Relaxed structures: Fd-3m C(100) on R-3m Ba2NF(10-14)

10 cells of C(100) on 2 of Ba2NF(10-14), with [021] along [1-210]; the film is strained by +0.7% and −0.1% in the plane and +0.0% along its normal. The learned potential PET-MAD placed the film on the substrate, for up to three pairs of terminations. DFT then relaxed up to 6 Å on each side of the interface, with the rest of the substrate held and the rest of the film rigid, and the same atoms of each slab alone.

The strained slab of Fd-3m C(100) alone (C160H20), relaxed in r2SCAN+rVV10:
180
Lattice="7.9535 0 0 0 8.0153 0 0 0 28" pbc="T T F"
C 3.787 3.813 6.829
C 7.766 7.822 6.835
C 2.864 0.83 7.016
C 4.171 1.275 7.029
C 7.673 2.41 7.018
C 1.024 2.855 7.027
C 6.841 4.838 7.017
C 0.194 5.282 7.03
C 3.698 6.415 7.016
C 5.001 6.862 7.025
C 4.276 2.679 7.637
C 0.3 6.686 7.64
C 5.029 0.212 7.699
C 7.599 1.018 7.655
C 1.943 1.843 7.703
C 6.812 3.47 7.695
C 1.056 4.221 7.699
C 3.621 5.022 7.653
C 5.918 5.85 7.702
C 2.837 7.477 7.691
C 6.296 0.647 8.524
C 5.545 3.03 8.519
C 2.321 4.654 8.527
C 1.57 7.042 8.519
C 0.8 1.36 8.648
C 3.088 2.322 8.643
C 4.775 5.37 8.646
C 7.062 6.329 8.643
C 7.911 3.844 8.735
C 3.932 7.853 8.735
C 5.927 1.843 9.439
C 1.949 5.853 9.438
C 1.17 0.201 9.499
C 3.525 1.065 9.54
C 0.372 2.619 9.543
C 2.729 3.485 9.498
C 5.147 4.209 9.495
C 7.502 5.071 9.539
C 4.348 6.628 9.543
C 6.704 7.493 9.497
C 2.343 0.636 10.408
C 4.733 1.454 10.385
C 7.117 2.231 10.386
C 1.552 3.049 10.407
C 3.94 3.847 10.389
C 6.319 4.644 10.407
C 0.757 5.462 10.385
C 3.139 6.238 10.386
C 5.528 7.056 10.408
C 7.914 7.854 10.389
C 5.13 0.24 11.283
C 7.516 1.041 11.283
C 1.949 1.843 11.283
C 4.335 2.644 11.283
C 6.721 3.446 11.283
C 1.153 4.247 11.283
C 3.539 5.049 11.283
C 5.926 5.85 11.283
C 0.358 6.652 11.283
C 2.744 7.453 11.283
C 6.323 0.64 12.173
C 0.756 1.442 12.173
C 3.142 2.243 12.173
C 5.528 3.045 12.173
C 7.914 3.846 12.173
C 2.346 4.648 12.173
C 4.732 5.449 12.173
C 7.119 6.251 12.173
C 1.551 7.053 12.173
C 3.937 7.854 12.173
C 1.153 0.24 13.062
C 3.539 1.041 13.062
C 5.926 1.843 13.062
C 0.358 2.644 13.062
C 2.744 3.446 13.062
C 5.13 4.247 13.062
C 7.516 5.049 13.062
C 1.949 5.85 13.062
C 4.335 6.652 13.062
C 6.721 7.453 13.062
C 2.346 0.64 13.952
C 4.732 1.442 13.952
C 7.119 2.243 13.952
C 1.551 3.045 13.952
C 3.937 3.846 13.952
C 6.323 4.648 13.952
C 0.756 5.449 13.952
C 3.142 6.251 13.952
C 5.528 7.053 13.952
C 7.914 7.854 13.952
C 5.13 0.24 14.842
C 7.516 1.041 14.842
C 1.949 1.843 14.842
C 4.335 2.644 14.842
C 6.721 3.446 14.842
C 1.153 4.247 14.842
C 3.539 5.049 14.842
C 5.926 5.85 14.842
C 0.358 6.652 14.842
C 2.744 7.453 14.842
C 6.323 0.64 15.731
C 0.756 1.442 15.731
C 3.142 2.243 15.731
C 5.528 3.045 15.731
C 7.914 3.846 15.731
C 2.346 4.648 15.731
C 4.732 5.449 15.731
C 7.119 6.251 15.731
C 1.551 7.053 15.731
C 3.937 7.854 15.731
C 1.153 0.239 16.616
C 3.539 1.041 16.616
C 5.925 1.843 16.616
C 0.358 2.644 16.616
C 2.744 3.446 16.616
C 5.13 4.247 16.616
C 7.516 5.049 16.616
C 1.948 5.85 16.616
C 4.335 6.652 16.616
C 6.721 7.453 16.616
C 2.347 0.641 17.504
C 4.733 1.442 17.504
C 7.119 2.244 17.504
C 1.551 3.045 17.504
C 3.937 3.847 17.504
C 6.323 4.648 17.504
C 0.756 5.45 17.504
C 3.142 6.251 17.504
C 5.528 7.053 17.504
C 7.914 7.854 17.504
C 5.128 0.239 18.386
C 7.514 1.041 18.386
C 1.947 1.842 18.386
C 4.333 2.644 18.386
C 6.719 3.445 18.386
C 1.151 4.247 18.386
C 3.537 5.048 18.386
C 5.923 5.85 18.386
C 0.356 6.652 18.386
C 2.742 7.453 18.386
C 6.318 0.639 19.285
C 0.75 1.44 19.285
C 3.136 2.242 19.285
C 5.522 3.044 19.285
C 7.909 3.845 19.285
C 2.341 4.647 19.285
C 4.727 5.448 19.285
C 7.113 6.25 19.285
C 1.546 7.051 19.285
C 3.932 7.853 19.285
C 1.293 0.287 20.119
C 3.679 1.089 20.119
C 6.065 1.89 20.119
C 0.498 2.692 20.119
C 2.884 3.493 20.119
C 5.27 4.295 20.119
C 7.656 5.096 20.119
C 2.088 5.898 20.119
C 4.474 6.699 20.119
C 6.861 7.501 20.119
H 2.253 0.593 20.369
H 4.639 1.395 20.369
H 7.025 2.196 20.369
H 1.457 2.998 20.369
H 3.843 3.799 20.369
H 6.229 4.601 20.369
H 0.662 5.402 20.369
H 3.048 6.204 20.369
H 5.434 7.005 20.369
H 7.82 7.807 20.369
H 0.919 0.168 21.137
H 3.305 0.97 21.137
H 5.691 1.771 21.137
H 0.124 2.573 21.137
H 2.51 3.374 21.137
H 4.896 4.176 21.137
H 7.282 4.978 21.137
H 1.714 5.779 21.137
H 4.1 6.581 21.137
H 6.487 7.382 21.137
